Relaxed point defects in CaMg3Se4 (P4/mmm)

Each is one defect in a periodic cell, named by the atoms that it adds and removes. Nearby atoms may have rearranged, and its site needn't be the most stable one. Unless it was free, the lattice is the bulk crystal's, which may come from another functional.

Ca in place of one Se atom (Ca9Mg24Se31, charge +2), relaxed in r2SCAN+rVV10:
64
Lattice="-7.9298 -7.9298 0 7.9298 -7.9298 0 0 -7.9298 11.0903" pbc="T T T"
Ca -3.959 -11.844 0.011
Se 1.987 -5.914 0.005
Ca 0.002 -3.918 0.012
Ca -0.004 -15.819 0.064
Se -5.946 -9.854 0.071
Ca -3.962 -7.884 0.066
Mg 1.984 -13.624 2.648
Mg -2.006 -13.794 2.817
Mg 5.872 -9.95 2.813
Mg -1.91 -9.946 2.81
Mg 1.984 -9.837 2.806
Mg -1.952 -5.866 2.816
Mg 1.987 -5.915 2.833
Se -3.941 -11.852 2.874
Se 0.019 -11.857 2.857
Se 3.944 -11.851 2.859
Mg -5.944 -9.963 2.855
Se -0.023 -7.898 2.86
Se 3.99 -7.893 2.861
Se -0.017 -3.925 2.874
Se 0.089 -15.754 3.127
Se -4.051 -7.823 3.122
Mg 0.005 -19.811 5.537
Mg -0.956 -15.999 5.538
Ca 1.983 -15.289 5.537
Se -2.047 -13.762 5.54
Se 6.017 -13.762 5.535
Mg 0.326 -12.064 5.539
Mg 3.635 -12.062 5.537
Mg -3.969 -11.882 5.538
Se -5.947 -10.131 5.537
Se -1.748 -10.136 5.539
Se 5.715 -10.137 5.534
Se 1.983 -9.875 5.538
Mg -3.006 -8.068 5.538
Mg 0.181 -7.919 5.538
Mg 3.785 -7.923 5.537
Se 1.985 -5.945 5.538
Se 3.876 -15.754 7.945
Se 0.087 -15.754 7.951
Se -0.021 -19.781 8.2
Mg 1.983 -17.892 8.22
Se -3.938 -15.827 8.215
Mg -5.949 -13.844 8.241
Se -3.944 -11.854 8.202
Se 3.952 -11.856 8.217
Se 0.024 -11.85 8.217
Se -0.023 -7.893 8.215
Mg -2.053 -17.876 8.264
Mg -2.01 -13.796 8.26
Mg 5.974 -13.793 8.259
Mg -1.903 -9.952 8.263
Mg 1.983 -9.834 8.271
Mg 1.985 -13.621 8.423
Se 1.982 -17.783 11.004
Ca -0.001 -15.814 11.008
Ca 3.97 -15.818 11.009
Se -1.981 -21.773 11.082
Se 1.98 -21.774 11.068
Ca -0.003 -19.774 11.063
Ca 3.964 -19.777 11.065
Se -1.981 -17.777 11.083
Se 5.948 -17.796 11.083
Se -1.981 -13.839 11.082

Ca in place of one Se atom (Ca9Mg24Se31, charge +4), loosely relaxed in r2SCAN+rVV10:
64
Lattice="-7.9298 -7.9298 0 7.9298 -7.9298 0 0 -7.9298 11.0903" pbc="T T T"
Ca 0.01 -15.87 0.031
Ca -3.945 -11.899 0.014
Ca 0.01 -11.884 0.031
Ca 3.986 -7.927 0.013
Se -1.948 -13.878 0.064
Se 1.981 -5.948 0.126
Mg 2.091 -13.876 2.424
Mg -5.88 -9.967 2.804
Mg 5.847 -10.002 2.8
Mg 2.052 -9.859 2.804
Mg -2.089 -9.818 2.797
Mg -1.934 -5.947 2.777
Mg -2.055 -13.878 2.852
Se 3.908 -11.989 2.913
Se -3.921 -11.87 2.871
Se -0.018 -7.983 2.901
Se 4.008 -7.955 2.871
Se -4.024 -7.836 2.914
Mg 2.002 -5.948 2.864
Se -0.016 -3.915 2.901
Se 0.164 -15.735 3.151
Se 0.168 -12.027 3.152
Mg 0.028 -16.824 5.543
Mg -3.965 -15.817 5.54
Se -2.254 -13.878 5.538
Ca 0.454 -13.88 5.545
Se 5.83 -13.879 5.537
Mg -3.965 -11.94 5.54
Mg 4.131 -11.792 5.538
Mg 0.029 -10.935 5.541
Se -5.734 -9.982 5.547
Se 5.843 -9.986 5.54
Se -2.088 -9.838 5.538
Se 2.195 -9.844 5.546
Mg -3.8 -8.032 5.54
Mg -0.048 -7.723 5.541
Se 1.939 -5.949 5.544
Mg -0.049 -4.176 5.541
Se 0.16 -15.73 7.93
Se 0.158 -12.026 7.93
Se -0.023 -19.774 8.181
Se -3.917 -15.885 8.209
Se 3.909 -15.768 8.164
Mg -5.931 -13.878 8.219
Mg -2.052 -13.878 8.231
Se 3.908 -11.988 8.164
Se -3.917 -11.871 8.209
Se -0.023 -7.981 8.182
Mg -2.087 -17.934 8.282
Mg 2.049 -17.9 8.283
Mg 5.994 -13.878 8.302
Mg 2.048 -9.856 8.283
Mg -2.085 -9.822 8.283
Mg 2.09 -13.878 8.661
Ca 0.01 -15.871 11.05
Se -5.95 -13.877 10.956
Se -1.95 -13.877 11.027
Se -5.936 -17.841 11.084
Se -1.968 -17.843 11.088
Se 1.995 -17.845 11.085
Ca -3.944 -15.856 11.067
Ca -3.944 -11.899 11.068
Ca 0.01 -11.886 11.051
Se -1.967 -9.913 11.089

Ca in place of one Se atom (Ca9Mg24Se31, charge -2), relaxed in r2SCAN+rVV10:
64
Lattice="-7.9298 -7.9298 0 7.9298 -7.9298 0 0 -7.9298 11.0903" pbc="T T T"
Se -1.992 -9.933 0.025
Ca 3.984 -7.945 0.002
Ca -0.008 -7.95 0.143
Ca 0.063 -15.826 0.384
Mg 2.499 -13.471 2.393
Mg -6.18 -10.015 2.632
Mg -2.224 -14.115 2.652
Se 4.161 -11.654 2.813
Mg 1.927 -9.969 2.836
Mg 6.302 -9.398 2.764
Mg -1.975 -6.005 2.838
Mg 1.893 -5.974 2.838
Se 0.004 -11.962 2.873
Se -4.017 -11.9 2.871
Mg -2.018 -9.949 2.85
Se -0.048 -8.016 2.947
Se -3.928 -7.882 2.869
Se 3.668 -7.945 2.877
Se -0.063 -4.17 2.879
Ca 0.623 -15.144 3.701
Se 1.84 -17.737 5.536
Mg 3.937 -15.834 5.53
Se -1.867 -14.033 5.483
Mg -3.994 -11.89 5.498
Mg 0.014 -11.931 5.529
Mg 3.93 -11.935 5.514
Se 5.801 -10.034 5.541
Se 1.936 -9.911 5.549
Mg 3.903 -7.95 5.513
Mg -0.028 -4.005 5.511
Se -5.942 -13.86 5.555
Se 2.088 -13.779 5.643
Se -2.034 -9.967 5.552
Mg -0.02 -7.95 5.6
Se -1.972 -5.98 5.562
Mg -0.387 -16.289 6.072
Se -3.952 -11.937 8.112
Se -0.014 -19.792 8.167
Mg 1.99 -17.853 8.241
Se -3.924 -15.885 8.171
Se 3.939 -15.894 8.187
Mg -5.952 -13.891 8.201
Mg -1.981 -13.89 8.231
Mg 5.949 -13.905 8.23
Se -0.035 -11.94 8.179
Se 3.961 -11.889 8.19
Mg -1.932 -9.876 8.249
Mg 1.963 -9.932 8.217
Se 0.026 -7.923 8.244
Mg 1.994 -13.877 8.282
Mg -2.073 -17.932 8.352
Se -0.017 -15.864 8.437
Se 5.949 -13.882 10.909
Se -5.885 -13.831 10.89
Se 1.994 -9.94 10.87
Se 1.982 -17.857 11.039
Ca -3.885 -11.826 10.97
Se -1.921 -9.864 10.96
Ca -0.006 -19.845 11.069
Ca -3.98 -15.886 11.074
Se -1.991 -13.893 11.061
Se 1.97 -13.899 11.07
Ca -0.007 -11.894 11.081
Ca 3.956 -11.919 11.07

Ca in place of one Se atom (Ca9Mg24Se31, charge +3, atomic moments summing to 0.2 μB), loosely relaxed in r2SCAN+rVV10:
64
Lattice="-7.9298 -7.9298 0 7.9298 -7.9298 0 0 -7.9298 11.0903" pbc="T T T"
Ca -0.004 -15.828 0.043
Ca -3.961 -11.854 0.016
Ca -3.959 -7.895 0.042
Ca 0.003 -3.924 0.016
Se -5.945 -9.862 0.062
Se 1.986 -5.924 0.07
Mg 1.984 -13.7 2.52
Mg -2.02 -13.795 2.809
Mg -1.894 -9.979 2.803
Mg 5.861 -9.981 2.803
Mg 1.984 -9.845 2.792
Mg -1.94 -5.865 2.808
Mg 1.987 -5.916 2.846
Se 0.062 -11.904 2.866
Se 3.906 -11.902 2.868
Se -3.939 -11.839 2.872
Mg -5.944 -9.959 2.855
Se -0.041 -7.919 2.88
Se 4.006 -7.916 2.879
Se -0.017 -3.915 2.872
Se 0.103 -15.723 3.126
Se -4.066 -7.792 3.122
Mg -0.942 -15.93 5.539
Ca 1.983 -15.288 5.537
Se -2.044 -13.729 5.538
Se 6.012 -13.73 5.537
Mg -7.906 -11.883 5.536
Mg -3.986 -11.882 5.538
Mg 0.09 -11.88 5.537
Mg 3.876 -11.88 5.538
Se -5.946 -10.139 5.537
Se -1.816 -10.072 5.541
Se 5.783 -10.072 5.535
Se 1.984 -9.942 5.537
Mg -3.021 -8 5.536
Mg 0.196 -7.944 5.539
Mg 3.77 -7.945 5.536
Se 1.984 -5.96 5.537
Se 3.863 -15.722 7.949
Se 0.102 -15.722 7.953
Se -0.023 -19.769 8.202
Mg 1.982 -17.888 8.219
Se -3.92 -15.848 8.193
Mg -5.949 -13.845 8.227
Se 0.062 -11.902 8.208
Se 3.907 -11.904 8.209
Se -3.945 -11.844 8.203
Se -0.038 -7.916 8.196
Mg -2.068 -17.908 8.273
Mg -2.022 -13.795 8.268
Mg 5.987 -13.794 8.267
Mg -1.892 -9.982 8.272
Mg 1.984 -9.844 8.282
Mg 1.984 -13.699 8.554
Se 1.983 -17.792 11.012
Ca -0.004 -15.826 11.031
Ca 3.972 -15.829 11.03
Se -5.948 -13.853 11.004
Se -1.981 -21.78 11.083
Ca -0.001 -19.784 11.059
Ca 3.964 -19.785 11.06
Se -1.982 -17.797 11.083
Se 5.948 -17.803 11.083
Se -1.981 -13.846 11.083

Mg in place of one Se atom (Ca8Mg25Se31, charge +2), loosely relaxed in r2SCAN+rVV10:
64
Lattice="-7.9298 -7.9298 0 7.9298 -7.9298 0 0 -7.9298 11.0903" pbc="T T T"
Se -1.956 -13.876 0.022
Ca -3.935 -11.892 0.023
Ca 0.014 -11.887 0.008
Ca -7.917 -7.936 0.011
Ca 3.995 -7.931 0.022
Se 2.004 -5.947 0.08
Mg 2.088 -13.875 2.546
Mg -1.954 -13.876 2.836
Mg 5.915 -9.97 2.802
Mg -5.917 -9.919 2.823
Mg -2.007 -9.859 2.801
Mg 2.009 -9.904 2.822
Mg -1.95 -5.947 2.818
Mg 1.998 -5.947 2.849
Se -3.918 -11.891 2.912
Se 3.939 -11.939 2.872
Se -3.988 -7.886 2.874
Se 0.005 -7.945 2.888
Se 4.015 -7.933 2.912
Se 0.004 -3.946 2.891
Se 0.087 -15.816 2.966
Se 0.083 -11.931 2.958
Se 1.952 -17.813 5.541
Mg -0.278 -16.373 5.541
Mg 3.93 -15.791 5.541
Se -5.902 -13.876 5.537
Se -1.723 -13.88 5.541
Mg 1.149 -13.896 5.53
Se 5.912 -13.879 5.535
Mg 3.91 -11.97 5.54
Mg -4.022 -11.841 5.537
Mg -0.262 -11.396 5.541
Se 5.791 -10.047 5.54
Se 1.952 -9.938 5.541
Se -2.131 -9.787 5.54
Mg 3.908 -7.983 5.537
Mg -0.017 -7.858 5.539
Mg -0.016 -4.038 5.539
Se 0.088 -15.817 8.116
Se 0.086 -11.93 8.123
Se 0.003 -19.807 8.188
Se -3.915 -15.86 8.163
Se 3.947 -15.816 8.206
Mg -5.939 -13.876 8.224
Mg -1.953 -13.876 8.245
Se -3.916 -11.893 8.162
Se 3.945 -11.938 8.207
Se 0.003 -7.944 8.189
Mg -2.009 -17.89 8.28
Mg 2.014 -17.847 8.258
Mg 5.979 -13.875 8.26
Mg -2.001 -9.869 8.28
Mg 2.01 -9.902 8.258
Mg 2.091 -13.875 8.523
Se -5.938 -13.877 10.994
Se -5.925 -17.84 11.084
Se -1.962 -17.831 11.083
Se 2.006 -17.841 11.083
Ca -3.942 -15.854 11.053
Ca 0.02 -15.861 11.07
Se -1.956 -13.876 11.061
Ca -3.943 -11.899 11.052
Ca 0.02 -11.892 11.073
Se -1.962 -9.921 11.088

Mg in place of one Se atom (Ca8Mg25Se31, charge +4), loosely relaxed in r2SCAN+rVV10:
64
Lattice="-7.9298 -7.9298 0 7.9298 -7.9298 0 0 -7.9298 11.0903" pbc="T T T"
Se -1.977 -13.852 0.025
Ca -3.965 -11.863 0.001
Se -1.996 -9.871 0.032
Se 5.951 -9.874 0.018
Se -1.999 -5.923 0.032
Se -5.954 -9.872 0.061
Se 1.981 -5.925 0.102
Mg 1.977 -13.681 2.41
Mg -2.058 -13.781 2.819
Mg -5.973 -10.137 2.75
Mg -1.881 -9.989 2.808
Mg 5.81 -10.013 2.803
Mg 1.981 -9.843 2.792
Mg -1.922 -5.864 2.823
Mg 1.987 -5.947 2.846
Se 0.064 -11.929 2.92
Se 3.877 -11.931 2.929
Se -3.941 -11.841 2.88
Se -0.043 -7.924 2.911
Se 4.023 -7.922 2.888
Se -0.049 -3.916 2.875
Se -4.041 -7.747 3.141
Se 0.178 -15.666 3.157
Mg 2.05 -15.788 4.859
Se -2.041 -13.7 5.544
Mg -0.103 -11.727 5.549
Se -1.916 -9.977 5.535
Se 1.989 -10.002 5.538
Se 5.878 -9.942 5.52
Mg 0.213 -7.953 5.543
Mg 3.818 -7.931 5.533
Se 1.989 -5.952 5.533
Mg 0.011 -19.801 5.551
Se 6.015 -13.658 5.553
Mg -3.971 -11.88 5.554
Mg 4.083 -11.713 5.567
Se -5.954 -10.151 5.564
Mg -0.792 -15.814 5.658
Mg -3.072 -7.867 5.655
Se 3.798 -15.702 7.974
Se 0.079 -15.735 8.06
Se -0.023 -19.762 8.217
Se -3.942 -15.86 8.184
Mg -5.947 -13.828 8.206
Se 0.084 -11.944 8.166
Se 3.89 -11.924 8.179
Se -3.934 -11.836 8.215
Se -0.059 -7.934 8.177
Mg -2.027 -17.869 8.288
Mg 1.972 -17.849 8.263
Mg -2.034 -13.817 8.304
Mg 5.986 -13.785 8.298
Mg -1.904 -9.993 8.284
Mg 1.984 -9.868 8.276
Mg 1.972 -13.803 8.575
Ca 3.969 -15.829 11.04
Se -5.952 -13.851 10.957
Ca -0.002 -23.762 11.081
Ca -0.006 -19.774 11.072
Ca 3.961 -19.776 11.074
Se 1.98 -17.792 11.065
Ca -3.974 -15.834 11.087
Ca -0.011 -15.83 11.075
Ca -0.008 -11.866 11.085

Mg in place of one Se atom (Ca8Mg25Se31, charge -2), loosely relaxed in r2SCAN+rVV10:
64
Lattice="-7.9298 -7.9298 0 7.9298 -7.9298 0 0 -7.9298 11.0903" pbc="T T T"
Ca -4.005 -7.93 0.041
Ca 3.994 -7.929 0.014
Ca -0.019 -7.929 0.056
Ca 0.161 -15.858 0.411
Mg 1.914 -13.473 2.515
Mg -6.02 -10.315 2.517
Mg 2.037 -9.861 2.842
Mg 2.036 -5.996 2.844
Se -4.007 -11.923 2.856
Se 3.922 -11.864 2.855
Se -0.128 -11.684 2.885
Mg -1.994 -9.839 2.868
Se -3.74 -7.929 2.885
Se 0.124 -7.929 2.908
Se 3.975 -7.928 2.889
Mg -1.995 -6.018 2.868
Se -0.127 -4.174 2.883
Mg -1.514 -14.167 2.952
Mg 6.422 -9.616 2.953
Mg 0.954 -15.856 3.369
Se 1.841 -17.768 5.51
Mg 3.932 -15.859 5.522
Se 1.842 -13.947 5.511
Mg 3.858 -11.999 5.508
Mg -0.059 -11.892 5.535
Mg 7.87 -11.896 5.533
Mg -4.073 -11.788 5.506
Mg 3.849 -7.929 5.52
Se 5.915 -13.89 5.591
Se -2.131 -13.775 5.577
Se 5.8 -10.012 5.575
Se -2.015 -9.898 5.592
Se 1.944 -9.935 5.559
Mg -0.05 -7.929 5.58
Se 1.943 -5.923 5.56
Mg -0.505 -15.857 5.771
Se -0.037 -19.794 8.174
Mg 1.948 -17.815 8.209
Se -3.952 -15.86 8.168
Se 3.926 -15.859 8.202
Mg -5.968 -13.868 8.207
Mg 1.948 -13.901 8.209
Se -0.037 -11.924 8.176
Se 3.936 -11.95 8.167
Se -3.995 -11.837 8.165
Mg 1.961 -9.919 8.207
Se -0.005 -7.928 8.228
Mg -2.049 -17.89 8.276
Se -0.074 -15.859 8.283
Mg 5.976 -13.927 8.28
Mg -2.05 -13.827 8.277
Mg -1.953 -9.86 8.281
Se -5.903 -13.805 10.836
Se 2.025 -9.983 10.837
Se -2.006 -17.843 11.032
Se -2.006 -13.876 11.031
Se -1.908 -21.864 11.089
Ca -0.014 -19.812 11.057
Se 1.981 -17.825 11.055
Se 1.98 -13.892 11.054
Ca 4.014 -11.966 11.061
Ca -0.015 -11.907 11.057
Ca -3.916 -11.821 11.058
Se -1.906 -9.854 11.087

Mg in place of one Se atom (Ca8Mg25Se31, charge +3, atomic moments summing to 0.3 μB), loosely relaxed in r2SCAN+rVV10:
64
Lattice="-7.9298 -7.9298 0 7.9298 -7.9298 0 0 -7.9298 11.0903" pbc="T T T"
Ca -0.004 -15.833 0.008
Se -1.971 -13.851 0.026
Ca -3.964 -11.874 0.003
Se -5.948 -9.877 0.049
Se -2.001 -9.874 0.023
Se 5.965 -9.886 0.022
Ca -3.967 -7.899 0.007
Se -1.994 -5.921 0.027
Ca 0.004 -3.949 0.002
Se 1.987 -5.937 0.075
Mg 1.97 -13.634 2.41
Mg -2.024 -13.806 2.831
Mg -5.947 -10.02 2.799
Mg -1.918 -9.954 2.811
Mg 5.866 -9.973 2.809
Mg 1.982 -9.847 2.813
Mg -1.939 -5.879 2.829
Mg 1.986 -5.935 2.837
Se 0.047 -11.906 2.896
Se 3.909 -11.919 2.899
Se -3.949 -11.842 2.891
Se -0.034 -7.916 2.905
Se 4.005 -7.92 2.901
Se -0.019 -3.908 2.89
Se 0.102 -15.712 3.054
Se -4.044 -7.796 3.055
Mg 1.995 -15.372 4.855
Mg 0.023 -19.774 5.543
Se -5.944 -13.842 5.529
Mg -3.983 -11.845 5.545
Mg -0.046 -11.829 5.549
Se -1.878 -9.995 5.536
Se 1.985 -9.987 5.537
Se 5.846 -9.988 5.531
Mg 0.147 -7.93 5.547
Mg 3.836 -7.926 5.544
Se 1.98 -17.832 5.552
Se -2.028 -13.775 5.554
Se 5.998 -13.766 5.553
Mg 4.018 -11.826 5.552
Mg -0.703 -15.91 5.658
Mg -3.237 -7.977 5.662
Se 0.036 -15.786 8.129
Se 3.927 -15.781 8.123
Se -0.011 -19.766 8.19
Se -3.949 -15.861 8.193
Mg -5.951 -13.847 8.199
Se 0.073 -11.952 8.181
Se 3.896 -11.945 8.182
Se -3.954 -11.838 8.192
Se -0.019 -7.934 8.193
Mg -2.027 -17.867 8.29
Mg 1.983 -17.825 8.271
Mg -2.016 -13.828 8.294
Mg 5.981 -13.823 8.294
Mg -1.932 -9.951 8.29
Mg 1.984 -9.886 8.267
Mg 1.985 -13.86 8.487
Se -5.952 -13.844 10.953
Ca -0.015 -19.772 11.055
Ca 3.975 -19.778 11.056
Se 1.984 -17.803 11.086
Ca -0.013 -15.834 11.084
Ca 3.984 -15.837 11.079

Mg in place of one Se atom (Ca8Mg25Se31, charge -1, atomic moments summing to 0.3 μB), relaxed in r2SCAN+rVV10:
64
Lattice="-7.9298 -7.9298 0 7.9298 -7.9298 0 0 -7.9298 11.0903" pbc="T T T"
Se -1.909 -13.935 0.002
Ca -3.989 -7.932 0.04
Se -1.913 -1.929 0
Ca -0.018 -7.929 0.052
Ca 0.142 -15.868 0.357
Mg -5.874 -10.259 2.534
Mg 2.076 -13.521 2.561
Mg -1.952 -9.871 2.848
Mg 2.007 -9.877 2.835
Mg -1.946 -5.984 2.849
Mg 2.006 -5.98 2.836
Mg -1.76 -14.134 2.941
Se -3.936 -11.956 2.86
Se -0.067 -11.802 2.871
Se 4 -11.818 2.862
Mg 6.18 -9.651 2.935
Se -3.724 -7.916 2.873
Se 0.088 -7.933 2.918
Se 3.933 -7.929 2.903
Se -0.071 -4.066 2.87
Mg 0.882 -15.872 3.398
Se 1.856 -13.958 5.446
Se 1.852 -17.757 5.459
Mg 3.872 -11.977 5.515
Mg -0.052 -11.905 5.523
Mg 7.881 -11.881 5.524
Mg -4.067 -11.805 5.515
Se 1.94 -9.935 5.549
Mg -3.971 -7.928 5.5
Se 5.927 -13.873 5.571
Se -2.141 -13.782 5.599
Se 5.798 -9.995 5.597
Se -2.005 -9.912 5.568
Mg -0.049 -7.928 5.595
Mg 3.84 -7.927 5.554
Se 1.939 -5.924 5.552
Mg -0.523 -15.85 5.789
Se -0.037 -19.792 8.175
Mg 1.94 -17.812 8.197
Se -3.975 -15.858 8.201
Se 3.922 -15.858 8.174
Mg -5.97 -13.859 8.223
Mg 1.942 -13.904 8.195
Se 3.924 -11.966 8.163
Se -0.037 -11.928 8.171
Se -4.008 -11.825 8.167
Mg 1.962 -9.931 8.213
Mg -2.053 -17.883 8.29
Se -0.052 -15.855 8.282
Mg 5.974 -13.925 8.263
Mg -2.054 -13.832 8.29
Mg -1.956 -9.864 8.263
Se 0.002 -7.93 8.262
Se -5.903 -13.811 10.909
Se 2.032 -9.984 10.878
Se -1.999 -17.848 11.042
Se -2 -13.871 11.04
Ca 4.016 -11.973 11.048
Ca -0.009 -19.815 11.055
Se 1.974 -17.825 11.073
Ca 3.983 -15.859 11.081
Se 1.975 -13.894 11.074
Ca -0.008 -11.905 11.053
Ca -3.917 -11.819 11.05

Se in place of one Ca atom (Ca15Mg48Se65, charge +2), relaxed in r2SCAN+rVV10:
128
Lattice="7.9298 7.9298 -11.0903 7.9298 -7.9298 -11.0903 -7.9298 7.9298 -11.0903" pbc="T T T"
Mg 5.924 5.926 -30.378
Mg 5.924 9.934 -30.378
Se 5.974 5.976 -27.722
Se 5.974 9.884 -27.721
Se 3.955 3.955 -25.065
Se 7.929 3.968 -25.07
Se 3.966 7.929 -25.07
Mg 5.953 5.953 -25.003
Se 1.868 1.857 -22.18
Se 13.99 1.858 -22.18
Se 5.937 1.988 -22.18
Se 9.921 1.989 -22.181
Ca 3.952 3.954 -22.181
Ca 7.929 3.972 -22.181
Se 1.987 5.936 -22.181
Se 5.929 5.929 -22.18
Ca 3.97 7.93 -22.181
Ca 7.929 7.929 -22.181
Se 1.987 9.923 -22.181
Ca 3.951 11.906 -22.18
Se -0.001 0 -19.496
Mg 5.953 5.953 -19.359
Mg 2.005 -2.005 -19.287
Mg 5.958 -1.982 -19.331
Mg 9.901 -1.982 -19.331
Se 3.954 0 -19.292
Se 7.929 0 -19.287
Se 11.903 0 -19.292
Mg 2.005 2.004 -19.287
Mg 5.958 1.982 -19.33
Mg 9.901 1.982 -19.33
Se -0.001 3.954 -19.293
Se 3.955 3.955 -19.296
Se 7.93 3.968 -19.291
Mg -1.983 5.957 -19.331
Mg 1.982 5.957 -19.331
Se 0 7.93 -19.287
Se 3.966 7.93 -19.291
Mg -1.983 9.902 -19.331
Mg 1.981 9.902 -19.331
Se 0 11.906 -19.293
Mg 7.929 -3.956 -16.638
Se 1.954 -1.955 -16.631
Se 5.94 -1.991 -16.635
Se 9.919 -1.991 -16.635
Mg 3.974 0 -16.633
Mg 7.929 0 -16.635
Mg 11.884 0 -16.634
Se 1.954 1.954 -16.631
Se 5.94 1.991 -16.635
Se 9.919 1.991 -16.635
Mg -0.001 3.973 -16.633
Mg 3.964 3.965 -16.635
Mg 7.93 3.956 -16.638
Se -1.99 5.939 -16.635
Se 1.989 5.939 -16.635
Se 5.975 5.976 -16.64
Mg -3.955 7.93 -16.637
Mg 0 7.93 -16.635
Mg 3.954 7.93 -16.637
Se -1.99 9.921 -16.636
Se 1.989 9.92 -16.636
Mg -0.001 11.886 -16.633
Mg -0.001 0 -16.531
Se 3.973 -3.975 -13.974
Se 7.929 -3.977 -13.978
Se 3.963 0 -13.979
Se 7.929 0 -13.984
Se -3.975 3.974 -13.974
Se -0.001 3.961 -13.979
Se 3.974 3.974 -13.974
Se 7.929 3.976 -13.978
Mg 5.923 5.925 -13.983
Se -3.975 7.929 -13.978
Se -0.001 7.929 -13.984
Se 3.974 7.929 -13.978
Mg 5.923 9.934 -13.983
Mg 1.975 -1.976 -13.912
Mg 5.947 -1.972 -13.94
Mg 9.911 -1.972 -13.94
Se -0.001 0 -13.936
Mg -1.977 1.976 -13.912
Mg 1.976 1.976 -13.912
Mg 5.947 1.972 -13.94
Mg 9.911 1.972 -13.94
Mg -1.972 5.947 -13.94
Mg 1.971 5.947 -13.94
Mg -1.972 9.912 -13.94
Mg 1.971 9.912 -13.94
Ca 3.977 -3.977 -11.09
Ca 7.93 -3.936 -11.09
Se 1.999 -2 -11.09
Se 5.942 -1.994 -11.09
Ca 3.959 0 -11.09
Ca 7.929 0 -11.09
Se -2 2 -11.09
Se 1.999 2 -11.09
Se 5.942 1.993 -11.09
Ca 7.929 3.936 -11.09
Ca -0.001 3.958 -11.09
Ca 3.977 3.976 -11.09
Se -1.992 5.941 -11.09
Se 1.991 5.941 -11.09
Se -6.062 6.072 -11.091
Se 6.061 6.072 -11.09
Ca -3.926 7.929 -11.09
Ca 0 7.929 -11.09
Ca 3.924 7.929 -11.09
Mg 1.976 -1.977 -8.268
Mg -1.977 1.976 -8.268
Mg 1.976 1.976 -8.268
Se 3.974 -3.974 -8.206
Se 0 0 -8.244
Se 3.962 0 -8.2
Se -3.974 3.974 -8.206
Se 0 3.961 -8.201
Se 3.974 3.974 -8.206
Mg -0.001 0 -5.649
Mg 3.964 -3.965 -5.545
Se 1.954 -1.954 -5.549
Se -1.955 1.954 -5.549
Se 1.954 1.954 -5.549
Mg -3.966 3.965 -5.545
Mg 3.964 3.965 -5.545
Mg 2.005 -2.004 -2.892
Mg 2.005 2.003 -2.892
Se 0 0 -2.683
Se -0.001 0.001 0
